Relaxed surfaces of NaTiSe4 (P21/c)

Miller indices refer to the conventional cell with roughly a = 12.8 Å, b = 7.1 Å, c = 13.0 Å, beta = 106.2°. A slab's termination, or an adsorbate's site, needn't be the most stable one. Unless it was free, the lattice is the bulk crystal's, which may come from another functional.

A (110) slab (16 Na, 64 Se and 16 Ti atoms), relaxed in r2SCAN:
96
Lattice="13.1401 0 0 3.6566 14.4456 0 0 0 27.1931" pbc="T T F"
Se 2.967 4.493 7.599
Se 4.82 12.343 8.045
Se 6.098 9.603 8.312
Se 4.232 2.667 8.371
Na 8.925 13.438 8.35
Na 4.572 6.87 8.546
Se 9.603 10.649 8.47
Se 15.484 10.016 8.683
Se 10.99 4.568 8.938
Se 7.371 4.782 8.941
Se 7.884 2.499 8.984
Na 10.366 7.544 9.005
Se 13.1 12.149 9.047
Na 15.612 14.203 9.229
Se 7.397 7.908 9.403
Se 0.744 2.011 9.478
Se 6.413 12.665 9.759
Ti 2.693 3.8 10.017
Ti 4.345 10.906 10.087
Se 11.505 13.573 10.074
Se 13.968 5.597 10.33
Ti 7.557 10.331 10.283
Ti 10.932 11.091 10.393
Ti 5.931 3.276 10.536
Se 12.428 8.98 10.463
Ti 9.273 4.121 10.596
Se 2.888 8.822 10.629
Se 5.391 0.796 10.674
Ti 12.496 3.495 10.74
Se 4.438 5.343 10.886
Ti 14.154 10.654 10.91
Se 10.374 1.762 10.967
Se 16.183 12.415 11.422
Se 9.351 6.489 11.64
Na 1.438 0.192 11.769
Se 3.78 2.128 11.776
Se 8.943 12.004 11.82
Se 9.425 9.708 12.019
Se 5.849 9.948 11.971
Se 1.287 4.332 12.243
Na 6.421 6.883 12.393
Se 7.315 3.56 12.457
Se 12.672 12.016 12.469
Se 10.735 4.812 12.591
Se 11.946 1.98 12.73
Na 8 0.713 12.772
Na 12.904 7.33 13.081
Se 13.991 10.317 13.462
Se 2.806 7.793 13.731
Na 3.893 10.781 14.112
Na 5.14 2.952 14.421
Se 1.194 1.685 14.463
Se 6.061 13.298 14.602
Se 5.825 0.105 14.736
Se 4.124 6.094 14.724
Na 10.375 11.227 14.8
Se 15.51 13.779 14.95
Se 10.948 8.162 15.222
Se 7.372 8.402 15.175
Se 9.36 1.536 15.417
Na 11.703 3.472 15.424
Se 7.854 6.106 15.373
Se 7.446 11.621 15.553
Se 13.754 5.695 15.771
Se 2.766 1.903 16.226
Ti 2.643 7.456 16.283
Se 12.359 12.767 16.307
Ti 0.645 0.17 16.453
Se 7.749 2.869 16.519
Se 13.908 9.289 16.564
Ti 7.524 13.99 16.597
Ti 7.209 0.389 16.658
Se 4.369 9.13 16.731
Ti 5.865 7.019 16.8
Ti 9.24 7.779 16.91
Se 15.968 12.513 16.863
Se 5.292 4.538 17.12
Ti 12.452 7.205 17.106
Ti 14.104 14.31 17.176
Se 10.384 5.445 17.434
Se 12.397 1.654 17.715
Se 9.399 10.202 17.79
Na 1.184 3.907 17.964
Se 3.697 5.961 18.146
Se 5.256 1.165 18.209
Na 6.431 10.567 18.188
Se 9.425 13.328 18.252
Se 5.807 13.542 18.255
Se 14.453 8.094 18.51
Na 12.225 11.24 18.647
Se 7.193 7.461 18.723
Se 8.908 0.997 18.823
Na 7.871 4.672 18.843
Se 10.699 8.507 18.881
Se 11.977 5.767 19.148
Se 13.829 13.617 19.595

A (110) slab with H added as an adsorbate (1 H, 16 Na, 64 Se and 16 Ti atoms, net moment 1 μB), relaxed in r2SCAN with the first 48 atoms held:
97
Lattice="13.1401 0 0 3.6566 14.4456 0 0 0 27.1931" pbc="T T F"
Se 2.967 4.493 6.349
Se 4.82 12.343 6.795
Se 4.232 2.667 7.121
Se 6.098 9.603 7.062
Na 8.925 13.438 7.1
Se 9.603 10.649 7.22
Na 4.572 6.87 7.296
Se 15.484 10.016 7.433
Se 7.884 2.499 7.734
Se 10.99 4.568 7.688
Se 7.371 4.782 7.691
Na 10.366 7.544 7.755
Se 13.1 12.149 7.797
Na 15.612 14.203 7.979
Se 0.744 2.011 8.228
Se 7.397 7.908 8.153
Se 6.413 12.665 8.509
Ti 2.693 3.8 8.767
Ti 4.345 10.906 8.837
Se 11.505 13.573 8.824
Ti 7.557 10.331 9.033
Se 13.968 5.597 9.08
Ti 10.932 11.091 9.143
Se 12.428 8.98 9.213
Ti 5.931 3.276 9.286
Ti 9.273 4.121 9.346
Se 5.391 0.796 9.424
Se 2.888 8.822 9.379
Ti 12.496 3.495 9.49
Se 4.438 5.343 9.636
Se 10.374 1.762 9.717
Ti 14.154 10.654 9.66
Se 16.183 12.415 10.172
Se 9.351 6.489 10.39
Na 1.438 0.192 10.519
Se 3.78 2.128 10.526
Se 8.943 12.004 10.57
Se 5.849 9.948 10.721
Se 9.425 9.708 10.769
Se 1.287 4.332 10.993
Na 6.421 6.883 11.143
Se 7.315 3.56 11.207
Se 12.672 12.016 11.219
Se 10.735 4.812 11.341
Na 8 0.713 11.522
Se 11.946 1.98 11.48
Na 12.904 7.33 11.831
Se 13.991 10.317 12.212
Se 2.807 7.803 12.504
Na 3.903 10.777 12.87
Se 1.22 1.735 13.23
Na 5.12 2.956 13.173
Se 5.817 0.089 13.421
Se 6.002 13.265 13.412
Se 4.12 6.098 13.495
Na 10.295 11.192 13.561
Se 15.476 13.855 13.615
Se 10.929 8.147 13.983
Se 7.358 8.385 13.951
Se 9.339 1.577 14.141
Se 7.829 6.088 14.145
Na 11.697 3.442 14.183
Se 7.365 11.609 14.439
Se 13.741 5.693 14.511
Se 2.767 1.88 15.039
Se 12.306 12.757 15.02
Ti 0.598 0.179 15.146
Ti 2.629 7.451 15.051
Ti 7.778 14.05 15.187
Se 7.693 2.845 15.267
Se 13.888 9.28 15.325
Ti 7.157 0.366 15.476
Se 4.358 9.121 15.517
Se 15.909 12.507 15.472
Ti 5.846 7.003 15.576
Ti 9.235 7.753 15.675
Se 5.265 4.529 15.89
Ti 12.44 7.187 15.859
Ti 14.048 14.3 15.856
Se 10.377 5.415 16.179
Se 12.402 1.615 16.488
Se 9.403 10.174 16.576
Na 1.17 3.91 16.687
Se 3.669 5.951 16.916
Se 5.207 1.141 17.049
Se 5.746 13.392 16.966
Na 6.481 10.353 17.077
Se 9.396 13.312 17.067
Se 14.433 8.081 17.268
Na 12.204 11.252 17.375
Se 8.905 0.985 17.545
Se 7.189 7.412 17.506
Na 7.871 4.622 17.58
Se 10.696 8.466 17.647
Se 11.974 5.728 17.891
H 2.274 0.01 17.957
Se 13.831 13.592 18.288

A (110) slab with H added as an adsorbate (1 H, 16 Na, 64 Se and 16 Ti atoms, net moment 1 μB), relaxed in r2SCAN with the first 48 atoms held:
97
Lattice="13.1401 0 0 3.6566 14.4456 0 0 0 27.1931" pbc="T T F"
Se 2.967 4.493 6.349
Se 4.82 12.343 6.795
Se 4.232 2.667 7.121
Se 6.098 9.603 7.062
Na 8.925 13.438 7.1
Se 9.603 10.649 7.22
Na 4.572 6.87 7.296
Se 15.484 10.016 7.433
Se 7.884 2.499 7.734
Se 10.99 4.568 7.688
Se 7.371 4.782 7.691
Na 10.366 7.544 7.755
Se 13.1 12.149 7.797
Na 15.612 14.203 7.979
Se 0.744 2.011 8.228
Se 7.397 7.908 8.153
Se 6.413 12.665 8.509
Ti 2.693 3.8 8.767
Ti 4.345 10.906 8.837
Se 11.505 13.573 8.824
Ti 7.557 10.331 9.033
Se 13.968 5.597 9.08
Ti 10.932 11.091 9.143
Se 12.428 8.98 9.213
Ti 5.931 3.276 9.286
Ti 9.273 4.121 9.346
Se 5.391 0.796 9.424
Se 2.888 8.822 9.379
Ti 12.496 3.495 9.49
Se 4.438 5.343 9.636
Se 10.374 1.762 9.717
Ti 14.154 10.654 9.66
Se 16.183 12.415 10.172
Se 9.351 6.489 10.39
Na 1.438 0.192 10.519
Se 3.78 2.128 10.526
Se 8.943 12.004 10.57
Se 5.849 9.948 10.721
Se 9.425 9.708 10.769
Se 1.287 4.332 10.993
Na 6.421 6.883 11.143
Se 7.315 3.56 11.207
Se 12.672 12.016 11.219
Se 10.735 4.812 11.341
Na 8 0.713 11.522
Se 11.946 1.98 11.48
Na 12.904 7.33 11.831
Se 13.991 10.317 12.212
Se 2.906 7.909 12.622
Na 3.833 10.972 12.757
Se 1.202 1.656 13.21
Na 5.143 2.986 13.196
Se 6.07 13.259 13.323
Se 5.816 0.113 13.481
Se 4.193 6.141 13.54
Na 10.431 11.085 13.558
Se 15.502 13.781 13.679
Se 10.96 8.054 13.974
Se 7.368 8.299 13.958
Se 9.342 1.523 14.188
Na 11.687 3.432 14.193
Se 7.823 6.007 14.188
Se 7.476 11.584 14.255
Se 13.749 5.568 14.488
Se 2.768 1.859 14.978
Se 12.351 12.736 15.032
Ti 2.374 7.234 15.052
Ti 0.643 0.143 15.192
Se 7.732 2.828 15.321
Ti 7.528 13.94 15.323
Ti 7.196 0.348 15.408
Se 13.909 9.259 15.377
Ti 5.872 6.914 15.638
Se 4.403 9.106 15.566
Se 15.963 12.488 15.575
Ti 9.27 7.69 15.674
Ti 12.466 7.162 15.905
Ti 14.091 14.27 15.919
Se 5.255 4.472 15.996
Se 10.39 5.351 16.22
Se 12.396 1.605 16.473
Se 9.469 10.136 16.518
Na 1.194 3.85 16.746
Na 6.602 10.584 16.917
Se 5.241 1.093 16.972
Se 3.658 5.948 16.975
H 4.005 9.227 16.978
Se 9.419 13.258 16.981
Se 5.802 13.484 16.98
Se 14.453 8.079 17.325
Na 12.267 11.156 17.362
Se 7.213 7.44 17.526
Se 8.902 0.929 17.583
Na 7.896 4.641 17.646
Se 10.723 8.428 17.642
Se 11.994 5.685 17.923
Se 13.834 13.545 18.329

A (110) slab with H added as an adsorbate (1 H, 16 Na, 64 Se and 16 Ti atoms, net moment 1 μB), relaxed in HSE06+D4 with the first 48 atoms held:
97
Lattice="13.1401 0 0 3.6566 14.4456 0 0 0 27.1931" pbc="T T F"
Se 2.967 4.493 6.349
Se 4.82 12.343 6.795
Se 4.232 2.667 7.121
Se 6.098 9.603 7.062
Na 8.925 13.438 7.1
Se 9.603 10.649 7.22
Na 4.572 6.87 7.296
Se 15.484 10.016 7.433
Se 7.884 2.499 7.734
Se 10.99 4.568 7.688
Se 7.371 4.782 7.691
Na 10.366 7.544 7.755
Se 13.1 12.149 7.797
Na 15.612 14.203 7.979
Se 0.744 2.011 8.228
Se 7.397 7.908 8.153
Se 6.413 12.665 8.509
Ti 2.693 3.8 8.767
Ti 4.345 10.906 8.837
Se 11.505 13.573 8.824
Ti 7.557 10.331 9.033
Se 13.968 5.597 9.08
Ti 10.932 11.091 9.143
Se 12.428 8.98 9.213
Ti 5.931 3.276 9.286
Ti 9.273 4.121 9.346
Se 5.391 0.796 9.424
Se 2.888 8.822 9.379
Ti 12.496 3.495 9.49
Se 4.438 5.343 9.636
Se 10.374 1.762 9.717
Ti 14.154 10.654 9.66
Se 16.183 12.415 10.172
Se 9.351 6.489 10.39
Na 1.438 0.192 10.519
Se 3.78 2.128 10.526
Se 8.943 12.004 10.57
Se 5.849 9.948 10.721
Se 9.425 9.708 10.769
Se 1.287 4.332 10.993
Na 6.421 6.883 11.143
Se 7.315 3.56 11.207
Se 12.672 12.016 11.219
Se 10.735 4.812 11.341
Na 8 0.713 11.522
Se 11.946 1.98 11.48
Na 12.904 7.33 11.831
Se 13.991 10.317 12.212
Se 2.916 7.933 12.481
Na 3.827 10.963 12.698
Se 1.202 1.693 13.109
Na 5.13 2.994 13.095
Se 6.064 13.298 13.205
Se 5.803 0.125 13.35
Se 4.197 6.172 13.38
Na 10.424 11.148 13.462
Se 15.52 13.837 13.552
Se 10.946 8.133 13.821
Se 7.366 8.334 13.796
Se 9.343 1.567 14.039
Se 7.824 6.059 14.002
Na 11.685 3.462 14.101
Se 7.455 11.641 14.13
Se 13.725 5.613 14.318
Se 2.777 1.885 14.841
Ti 2.393 7.276 14.9
Se 12.365 12.791 14.888
Ti 0.652 0.178 15.061
Se 7.714 2.846 15.137
Se 13.903 9.28 15.213
Ti 7.542 13.986 15.166
Ti 7.2 0.377 15.254
Ti 5.875 6.939 15.437
Se 4.398 9.118 15.389
Se 15.961 12.548 15.44
Ti 9.249 7.724 15.494
Ti 12.473 7.202 15.697
Ti 14.101 14.342 15.746
Se 5.274 4.512 15.798
Se 10.384 5.415 15.998
Se 12.4 1.636 16.328
Se 9.445 10.147 16.332
Na 1.193 3.895 16.56
Se 5.258 1.12 16.797
Se 3.689 5.959 16.788
H 4.035 9.235 16.81
Na 6.567 10.661 16.791
Se 9.431 13.303 16.807
Se 5.824 13.535 16.825
Se 14.425 8.079 17.146
Na 12.311 11.236 17.22
Se 7.224 7.445 17.318
Se 8.898 0.993 17.387
Na 7.907 4.668 17.431
Se 10.705 8.453 17.43
Se 11.982 5.731 17.688
Se 13.837 13.632 18.137

A (110) slab (16 Na, 64 Se and 16 Ti atoms), relaxed in HSE06+D4 with the first 48 atoms held:
96
Lattice="13.1401 0 0 3.6566 14.4456 0 0 0 27.1931" pbc="T T F"
Se 2.967 4.493 6.349
Se 4.82 12.343 6.795
Se 4.232 2.667 7.121
Se 6.098 9.603 7.062
Na 8.925 13.438 7.1
Se 9.603 10.649 7.22
Na 4.572 6.87 7.296
Se 15.484 10.016 7.433
Se 7.884 2.499 7.734
Se 10.99 4.568 7.688
Se 7.371 4.782 7.691
Na 10.366 7.544 7.755
Se 13.1 12.149 7.797
Na 15.612 14.203 7.979
Se 0.744 2.011 8.228
Se 7.397 7.908 8.153
Se 6.413 12.665 8.509
Ti 2.693 3.8 8.767
Ti 4.345 10.906 8.837
Se 11.505 13.573 8.824
Ti 7.557 10.331 9.033
Se 13.968 5.597 9.08
Ti 10.932 11.091 9.143
Se 12.428 8.98 9.213
Ti 5.931 3.276 9.286
Ti 9.273 4.121 9.346
Se 5.391 0.796 9.424
Se 2.888 8.822 9.379
Ti 12.496 3.495 9.49
Se 4.438 5.343 9.636
Se 10.374 1.762 9.717
Ti 14.154 10.654 9.66
Se 16.183 12.415 10.172
Se 9.351 6.489 10.39
Na 1.438 0.192 10.519
Se 3.78 2.128 10.526
Se 8.943 12.004 10.57
Se 5.849 9.948 10.721
Se 9.425 9.708 10.769
Se 1.287 4.332 10.993
Na 6.421 6.883 11.143
Se 7.315 3.56 11.207
Se 12.672 12.016 11.219
Se 10.735 4.812 11.341
Na 8 0.713 11.522
Se 11.946 1.98 11.48
Na 12.904 7.33 11.831
Se 13.991 10.317 12.212
Se 2.803 7.804 12.377
Na 3.883 10.787 12.788
Se 1.204 1.725 13.111
Na 5.132 2.957 13.085
Se 6.058 13.333 13.216
Se 4.114 6.112 13.346
Se 5.805 0.119 13.351
Na 10.379 11.232 13.463
Se 15.527 13.852 13.548
Se 10.927 8.198 13.819
Se 7.355 8.422 13.786
Se 9.353 1.576 14.03
Se 7.834 6.144 13.966
Na 11.692 3.49 14.099
Se 7.417 11.662 14.155
Se 13.746 5.715 14.353
Se 2.774 1.912 14.849
Ti 2.637 7.449 14.899
Se 12.367 12.803 14.882
Ti 0.651 0.198 15.061
Se 7.724 2.862 15.118
Se 13.911 9.272 15.155
Ti 7.533 14.013 15.181
Ti 7.206 0.393 15.251
Se 4.354 9.127 15.328
Ti 5.857 7.038 15.383
Se 15.971 12.557 15.429
Ti 9.221 7.795 15.49
Se 5.305 4.568 15.703
Ti 12.431 7.215 15.666
Ti 14.107 14.351 15.74
Se 10.362 5.481 15.976
Se 12.393 1.66 16.325
Se 9.388 10.203 16.343
Na 1.166 3.922 16.532
Se 3.703 5.959 16.724
Se 5.27 1.157 16.789
Na 6.381 10.643 16.756
Se 9.426 13.335 16.813
Se 5.819 13.571 16.838
Se 14.422 8.057 17.082
Na 12.271 11.264 17.207
Se 7.197 7.478 17.289
Se 8.904 1.001 17.381
Na 7.861 4.704 17.399
Se 10.681 8.533 17.43
Se 11.949 5.776 17.676
Se 13.835 13.633 18.126

A (110) slab with H added as an adsorbate (1 H, 16 Na, 64 Se and 16 Ti atoms, net moment 1 μB), relaxed in HSE06+D4 with the first 48 atoms held:
97
Lattice="13.1401 0 0 3.6566 14.4456 0 0 0 27.1931" pbc="T T F"
Se 2.967 4.493 6.349
Se 4.82 12.343 6.795
Se 4.232 2.667 7.121
Se 6.098 9.603 7.062
Na 8.925 13.438 7.1
Se 9.603 10.649 7.22
Na 4.572 6.87 7.296
Se 15.484 10.016 7.433
Se 7.884 2.499 7.734
Se 10.99 4.568 7.688
Se 7.371 4.782 7.691
Na 10.366 7.544 7.755
Se 13.1 12.149 7.797
Na 15.612 14.203 7.979
Se 0.744 2.011 8.228
Se 7.397 7.908 8.153
Se 6.413 12.665 8.509
Ti 2.693 3.8 8.767
Ti 4.345 10.906 8.837
Se 11.505 13.573 8.824
Ti 7.557 10.331 9.033
Se 13.968 5.597 9.08
Ti 10.932 11.091 9.143
Se 12.428 8.98 9.213
Ti 5.931 3.276 9.286
Ti 9.273 4.121 9.346
Se 5.391 0.796 9.424
Se 2.888 8.822 9.379
Ti 12.496 3.495 9.49
Se 4.438 5.343 9.636
Se 10.374 1.762 9.717
Ti 14.154 10.654 9.66
Se 16.183 12.415 10.172
Se 9.351 6.489 10.39
Na 1.438 0.192 10.519
Se 3.78 2.128 10.526
Se 8.943 12.004 10.57
Se 5.849 9.948 10.721
Se 9.425 9.708 10.769
Se 1.287 4.332 10.993
Na 6.421 6.883 11.143
Se 7.315 3.56 11.207
Se 12.672 12.016 11.219
Se 10.735 4.812 11.341
Na 8 0.713 11.522
Se 11.946 1.98 11.48
Na 12.904 7.33 11.831
Se 13.991 10.317 12.212
Se 2.804 7.821 12.386
Na 3.897 10.79 12.789
Se 1.219 1.767 13.13
Na 5.111 2.949 13.092
Se 5.81 0.099 13.285
Se 4.109 6.12 13.347
Se 5.984 13.288 13.284
Na 10.273 11.234 13.476
Se 15.482 13.902 13.471
Se 10.912 8.208 13.833
Se 7.347 8.409 13.803
Se 9.33 1.608 14.01
Se 7.819 6.127 13.972
Na 11.682 3.464 14.099
Se 13.732 5.722 14.333
Se 7.335 11.635 14.289
Se 2.754 1.892 14.917
Ti 2.627 7.452 14.905
Se 12.307 12.79 14.858
Ti 0.592 0.199 15
Se 7.662 2.832 15.114
Ti 7.755 14.055 15.063
Se 13.901 9.272 15.157
Ti 7.132 0.365 15.306
Se 15.895 12.545 15.31
Ti 5.84 7.018 15.39
Se 4.351 9.12 15.354
Ti 9.216 7.771 15.497
Se 5.276 4.558 15.705
Ti 12.422 7.211 15.665
Ti 14.048 14.339 15.676
Se 10.357 5.456 15.963
Se 12.389 1.617 16.342
Se 9.381 10.173 16.391
Na 1.154 3.931 16.498
Se 3.68 5.952 16.728
Se 5.738 13.416 16.802
Se 5.229 1.131 16.892
Se 9.42 13.318 16.892
Na 6.427 10.402 16.988
Se 14.406 8.055 17.087
Na 12.245 11.273 17.199
Se 8.892 1.001 17.343
Se 7.192 7.417 17.309
Na 7.87 4.649 17.378
Se 10.674 8.484 17.448
Se 11.949 5.746 17.662
H 2.234 0.019 17.817
Se 13.823 13.63 18.083
